Relaxed structures from a DFT study of an O vacancy near the interface of amorphous SiO2 on amorphous InGaZnO4

They can include metastable forms and reference structures, such as a clean host or a free molecule. Learned potentials proposed many of the starting structures, and made any amorphous part.

A reaction's end (FGa20HIn20O149Si35Zn20), relaxed in HSE06:
246
Lattice="11 0 0 0 11 0 0 0 26.3236" pbc="T T T"
O 6.848 4.524 0.026
O 7.572 9.925 0.147
Si 9.264 10.035 0.079
O 9.691 0.516 0.358
O 6.656 1.865 0.388
O 4.598 3.745 0.502
O 1.512 7.465 0.518
Zn 8.793 2.12 0.588
Zn 0.379 5.784 0.601
Ga 6.234 0.123 0.701
O 2.171 2.461 0.727
O 2.106 10.409 0.814
In 5.338 5.775 0.883
O 9.468 6.059 0.964
O 6.553 7.46 1.116
O 9.94 9.032 1.183
In 8.53 7.596 1.847
Ga 0.916 8.696 1.913
Zn 2.973 3.845 1.969
In 1.895 0.975 2.199
O 9.032 3.193 2.172
O 1.02 4.705 2.184
O 6.028 10.754 2.466
O 4.298 5.375 2.662
Zn 4.61 9.353 2.742
O 2.716 8.439 2.84
Ga 10.669 3.575 2.861
O 10.981 7.458 3.085
O 0.736 10.224 3.123
O 5.974 2.817 3.188
O 0.418 1.971 3.298
O 3.495 10.913 3.346
O 3.102 2.512 3.443
Zn 7.837 2.479 3.47
O 8.14 8.536 3.644
Ga 5.538 4.492 3.788
Zn 3.653 6.964 3.752
O 7 5.595 3.921
Zn 0.797 5.876 3.896
Zn 7.396 10.291 3.852
In 5.014 1.182 4.013
O 8.538 0.83 4.246
Ga 2.228 9.821 4.158
O 5.124 8.187 4.285
O 10.346 4.497 4.495
In 10.624 0.601 4.654
In 9.943 8.146 4.748
O 2.407 6.113 4.942
Zn 6.83 7.384 4.858
Ga 2.541 2.185 5.178
O 6.146 10.871 5.262
O 1.72 0.542 5.399
In 8.406 4.937 5.368
O 4.75 4.562 5.455
O 7.292 3.162 5.59
O 2.623 9.001 5.717
O 10.525 9.819 5.705
O 8.585 6.947 5.814
O 4.237 1.859 5.901
Zn 5.046 9.303 5.987
O 0.18 7.012 6.101
O 10.102 1.849 6.31
O 1.857 3.545 6.266
Zn 10.86 3.644 6.335
Ga 3.142 4.964 6.294
In 7.927 1.255 6.36
Ga 1.882 7.516 6.524
Ga 5.647 3.528 6.742
O 6.235 7.957 6.974
O 9.442 4.789 7.282
In 1.996 10.479 7.258
O 2.987 6.37 7.453
Ga 10.012 6.625 7.505
O 8.181 10.523 7.457
Ga 4.492 0.974 7.643
O 6.12 1.84 7.6
Zn 10.044 9.815 7.582
O 4.244 10.151 7.576
O 6.586 4.916 7.677
O 3.986 3.879 7.896
Ga 7.529 8.863 7.896
O 2.732 1.256 8.177
O 1.584 8.619 8.187
Zn 10.351 1.65 8.347
O 9.214 8.122 8.256
O 8.477 2.241 8.446
Zn 5.715 6.635 8.399
Ga 2.38 3.014 8.454
O 0.303 10.971 8.455
Ga 7.97 4.046 8.598
O 0.549 3.254 8.749
O 0.369 6.165 8.782
Ga 6.794 1.509 9.397
In 2.298 6.977 9.406
O 4.359 7.65 9.501
O 6.856 9.152 9.602
O 5.021 0.73 9.681
Ga 10.793 4.688 9.669
In 4.756 9.632 9.724
Zn 4.813 4.084 9.817
O 6.615 3.328 9.923
O 8.959 4.894 9.932
Zn 0.921 9.659 10.002
O 3.105 3.024 10.25
O 6.342 6.185 10.428
O 3.521 5.565 10.566
O 7.665 0.756 10.825
O 2.865 10.138 10.766
In 8.356 9.742 10.884
O 10.32 10.372 10.897
In 3.17 1.136 11.022
O 1.402 8.011 11.102
Ga 7.97 5.868 11.221
O 0.547 4.99 11.332
Ga 4.812 6.75 11.306
O 9.794 2.508 11.47
Zn 2.379 4.301 11.524
O 9.031 7.286 11.696
In 7.763 2.682 11.798
Ga 10.615 0.906 11.909
O 1.312 1.593 12.025
O 4.786 8.508 12.047
O 5.754 2.531 12.354
In 0.158 6.939 12.379
Zn 10.576 3.867 12.63
O 7.643 4.652 12.57
In 2.731 8.936 12.736
O 7.611 9.517 12.799
O 3.648 1.168 13.085
O 4.618 5.732 13.058
O 2.24 6.88 13.384
O 9.975 0.058 13.49
Si 5.164 1.569 13.545
O 2.505 4.193 13.456
Zn 8.556 7.945 13.538
Ga 5.806 9.218 13.506
O 5.973 0.161 13.66
O 10.281 5.528 13.673
Zn 7.952 0.227 13.76
O 10.437 8.408 13.782
O 1.412 10.13 13.797
In 6.017 4.255 13.899
Si 3.174 5.644 13.883
In 1.947 2.099 14.013
O 8.265 2.12 14.017
O 10.893 2.722 14.161
Si 10.887 9.897 14.233
O 6.734 7.819 14.425
O 4.156 9.228 14.498
O 5.178 2.571 14.783
Si 9.499 2.583 14.984
Si 9.801 5.478 15.214
O 9.107 4.059 15.534
O 6.399 5.363 15.515
O 3.492 5.661 15.465
O 8.715 6.674 15.457
Si 7.07 6.776 15.639
O 10.452 10.097 15.81
O 2.086 1.997 15.99
Si 4.141 9.702 16.059
O 9.755 1.616 16.247
O 0.087 5.671 16.151
O 5.463 10.606 16.281
O 2.817 10.514 16.448
O 7.971 10.799 16.554
Si 9.566 0.092 16.73
O 4.47 3.754 17.045
Si 3.675 5.134 16.988
Si 2.526 0.97 17.113
O 6.717 7.435 17.068
O 4.285 8.473 17.078
Si 6.56 0.209 17.28
O 6.368 1.808 17.438
O 2.182 4.95 17.596
Si 0.677 5.527 17.63
O 3.848 1.401 17.944
Si 4.992 2.533 17.931
O 4.519 6.132 17.943
Si 5.314 7.524 17.873
O 0.695 7.027 18.242
O 1.392 0.81 18.252
O 9.943 10.971 18.295
O 10.734 4.59 18.554
O 6.467 10.56 18.756
Si 0.079 0.756 19.143
O 5.742 8.106 19.331
O 5.25 3.065 19.438
O 10.552 2.201 19.597
O 2.662 8.204 19.596
Si 1.267 7.391 19.69
Si 5.883 9.621 19.921
Si 10.657 3.77 19.96
O 4.379 9.997 20.412
O 0.396 0.002 20.55
O 2.902 3.746 20.484
O 1.556 6.061 20.534
O 0.212 8.352 20.466
Si 4.508 3.753 20.678
O 9.278 4.183 20.758
O 4.956 5.308 20.817
Si 3.367 8.847 20.908
Si 1.59 4.516 21.055
O 6.778 9.767 21.245
Si 0.632 9.622 21.37
H 1.182 1.175 21.601
O 4.068 7.678 21.779
O 2.19 9.523 21.785
O 4.918 2.968 22.027
F 1.633 1.787 22.144
Si 4.899 6.329 22.058
Si 8.839 3.945 22.294
O 7.52 3.036 22.433
O 6.422 6.745 22.374
O 1.746 4.706 22.664
O 10.788 9.683 22.716
O 8.794 7.979 22.832
Si 6.763 10.346 22.773
O 6.105 0.82 22.871
Si 6.107 2.422 22.959
O 10.144 3.342 23.03
O 8.54 5.358 23.092
O 8.34 10.566 23.118
Si 7.769 6.804 23.219
O 4.229 5.519 23.311
Si 9.386 9.384 23.415
O 6.082 9.317 23.789
Si 2.77 5.024 23.859
O 5.811 2.903 24.481
Si 10.51 3.385 24.615
O 2.849 3.661 24.75
O 2.251 6.32 24.706
O 7.469 6.872 24.817
O 0.642 2.288 24.927
O 9.649 9.317 24.996
O 2.933 0.887 25.106
O 2.771 9.056 25.061
O 10.839 4.876 25.202
O 9.052 3.148 25.318
Si 2.186 2.324 25.428
In 8.65 5.242 25.624
In 6.104 8.432 25.602
Si 2.684 7.542 25.68
Si 3.113 10.445 25.872
Si 5.92 3.197 26.066
O 4.242 7.233 26.129
O 4.725 10.27 26.311

A reaction's end (FGa20HIn20O149Si35Zn20), relaxed in HSE06:
246
Lattice="11 0 0 0 11 0 0 0 26.3236" pbc="T T T"
O 6.932 4.585 0.035
O 4.758 10.412 0.046
O 4.411 7.461 0.084
Si 9.317 10.143 0.102
O 7.63 10.027 0.197
O 9.754 0.608 0.443
O 6.71 1.953 0.428
O 4.663 3.87 0.496
Zn 0.537 5.817 0.524
O 1.591 7.558 0.587
Ga 6.27 0.214 0.726
Zn 8.827 2.199 0.651
O 2.255 2.553 0.689
O 2.134 10.513 0.81
In 5.488 5.853 0.971
O 9.655 6.055 1.006
O 6.856 7.418 1.077
O 10.037 9.099 1.142
In 8.778 7.604 1.935
Ga 0.935 8.795 1.928
Zn 3.036 3.931 1.962
In 1.928 1.076 2.183
O 9.054 3.28 2.224
O 1.089 4.773 2.181
O 6.058 10.816 2.487
O 4.354 5.45 2.684
Zn 4.601 9.438 2.715
Ga 10.71 3.666 2.861
O 2.713 8.522 2.868
O 10.941 7.55 3.104
O 0.751 10.314 3.13
O 6.003 2.873 3.189
O 0.456 2.055 3.295
O 3.515 10.992 3.346
O 3.143 2.584 3.429
Zn 7.867 2.539 3.511
O 8.193 8.583 3.67
Ga 5.564 4.537 3.815
Zn 3.672 7.04 3.751
Zn 7.422 10.327 3.847
O 7.03 5.639 3.935
Zn 0.812 5.962 3.878
In 5.057 1.231 4.013
O 8.566 0.865 4.244
O 5.156 8.256 4.247
Ga 2.243 9.918 4.173
O 10.38 4.582 4.495
In 10.651 0.664 4.64
Zn 6.854 7.43 4.844
In 9.959 8.222 4.828
O 2.422 6.181 4.93
Ga 2.579 2.243 5.159
O 6.179 10.919 5.27
O 1.755 0.603 5.389
In 8.426 4.976 5.386
O 4.769 4.615 5.469
O 7.312 3.194 5.587
O 2.629 9.054 5.714
O 10.576 9.898 5.747
O 8.599 6.987 5.846
O 4.275 1.919 5.899
Zn 5.073 9.341 5.966
O 0.198 7.053 6.121
O 1.882 3.595 6.24
O 10.121 1.908 6.29
Zn 10.893 3.698 6.315
Ga 3.149 5.013 6.277
In 7.941 1.274 6.357
Ga 1.901 7.566 6.523
Ga 5.642 3.54 6.746
O 6.234 7.966 6.951
In 1.999 10.518 7.25
O 9.466 4.81 7.285
O 2.995 6.405 7.445
Ga 10.022 6.652 7.521
O 8.171 10.534 7.456
Ga 4.52 0.987 7.639
O 6.142 1.857 7.603
Zn 10.042 9.872 7.626
O 4.257 10.169 7.552
O 6.6 4.919 7.682
O 4.004 3.92 7.906
Ga 7.533 8.862 7.882
O 2.762 1.286 8.162
O 1.603 8.649 8.193
Zn 10.384 1.695 8.316
O 9.228 8.157 8.265
O 0.332 0.024 8.447
O 8.498 2.233 8.434
Zn 5.701 6.635 8.381
Ga 2.417 3.042 8.466
Ga 7.97 4.028 8.598
O 0.584 3.282 8.73
O 0.363 6.187 8.801
Ga 6.822 1.476 9.398
In 2.298 6.978 9.402
O 4.363 7.637 9.496
O 6.844 9.108 9.588
O 5.043 0.711 9.663
Ga 10.786 4.689 9.654
In 4.75 9.62 9.689
Zn 4.85 4.102 9.829
O 6.638 3.295 9.929
O 8.952 4.887 9.92
Zn 0.942 9.639 9.98
O 3.145 3.015 10.255
O 6.278 6.1 10.432
O 3.481 5.562 10.564
O 2.868 10.117 10.727
O 7.682 0.703 10.83
O 10.304 10.323 10.809
In 8.351 9.652 10.888
In 3.168 1.112 10.989
O 1.4 7.988 11.102
Ga 7.924 5.813 11.211
O 0.539 4.949 11.319
Ga 4.772 6.722 11.319
O 9.781 2.497 11.421
Zn 2.377 4.271 11.521
O 8.975 7.243 11.657
Ga 10.589 0.875 11.799
In 7.755 2.642 11.805
O 1.29 1.557 11.965
O 4.731 8.46 12.076
O 5.738 2.456 12.349
In 0.137 6.872 12.33
Zn 10.596 3.799 12.623
O 7.6 4.611 12.57
In 2.688 8.886 12.741
O 7.561 9.446 12.793
O 3.619 1.101 13.057
O 4.561 5.669 13.065
O 9.925 0.018 13.353
O 2.191 6.824 13.385
Si 5.128 1.504 13.54
O 2.452 4.133 13.452
Zn 8.504 7.865 13.517
Ga 5.742 9.164 13.536
O 10.269 5.459 13.648
O 10.402 8.356 13.644
O 5.929 0.092 13.666
Zn 7.908 0.182 13.678
O 1.357 10.111 13.757
In 5.958 4.19 13.876
Si 3.115 5.584 13.891
In 1.912 2.003 13.982
O 8.236 2.069 13.994
Si 10.812 9.848 14.1
O 10.871 2.629 14.15
O 6.651 7.736 14.395
O 4.072 9.17 14.539
O 5.13 2.51 14.773
Si 9.475 2.502 14.974
Si 9.773 5.426 15.183
O 8.652 6.606 15.37
O 9.128 3.988 15.531
O 6.362 5.267 15.504
O 3.419 5.599 15.477
Si 7.008 6.692 15.599
O 10.263 9.966 15.632
O 2.132 1.936 15.95
O 0.023 5.732 16.146
Si 4.044 9.645 16.103
O 9.688 1.478 16.204
O 5.331 10.6 16.28
O 2.721 10.442 16.547
O 7.835 10.735 16.528
Si 9.445 10.936 16.625
Si 3.573 5.074 17.005
O 6.666 7.349 17.028
Si 2.453 0.942 17.142
O 4.36 3.688 17.07
O 4.248 8.428 17.135
Si 6.446 0.154 17.284
O 6.268 1.75 17.471
O 2.071 4.921 17.605
Si 0.533 5.407 17.632
O 4.458 6.058 17.944
Si 5.286 7.432 17.87
O 3.74 1.383 18.044
Si 4.91 2.497 17.979
O 9.931 10.592 18.113
O 1.221 0.889 18.183
O 10.534 4.308 18.292
O 0.443 6.783 18.485
O 6.328 10.469 18.744
Si 10.902 0.528 19.003
O 10.002 1.843 19.3
O 5.784 7.966 19.325
O 5.28 3.098 19.449
Si 10.395 3.377 19.607
Si 5.745 9.498 19.889
Si 0.979 7.022 19.978
O 2.513 7.551 19.958
H 0.749 3.235 20.111
O 4.163 9.685 20.209
O 3.044 4.002 20.436
O 0.32 10.772 20.35
Si 4.628 3.828 20.713
O 9.296 3.967 20.658
O 0.874 5.567 20.721
O 0.102 8.155 20.72
O 5.185 5.318 21.012
Si 3.279 8.569 20.972
O 6.532 9.777 21.261
Si 1.875 4.502 21.415
Si 0.597 9.568 21.368
O 2.153 9.404 21.765
O 4.164 7.647 21.963
O 4.885 2.967 22.06
F 1.358 3.193 22.125
Si 8.855 3.913 22.21
Si 5.136 6.387 22.218
O 6.627 6.964 22.326
O 7.488 3.079 22.414
O 2.432 5.349 22.658
O 10.835 9.888 22.733
O 9.002 8.043 22.835
Si 6.713 10.359 22.77
O 6.082 0.843 22.913
O 8.655 5.404 22.853
Si 6.106 2.444 22.982
O 8.311 10.58 22.977
O 10.076 3.309 23.059
Si 7.984 6.848 23.146
Si 9.434 9.509 23.386
O 4.728 5.645 23.644
O 6.126 9.364 23.878
Si 3.207 5.163 24.042
O 5.857 2.933 24.509
Si 10.558 3.454 24.598
O 3 3.678 24.659
O 7.678 6.874 24.751
O 0.736 2.393 24.88
O 2.594 6.285 25.037
O 9.64 9.502 24.977
O 2.976 0.943 25.068
O 10.92 4.972 25.1
O 2.878 9.105 25.126
Si 2.273 2.397 25.392
O 9.158 3.236 25.411
In 6.34 8.443 25.642
In 8.75 5.313 25.691
Si 2.864 7.651 25.869
Si 3.176 10.534 25.89
Si 5.983 3.278 26.081
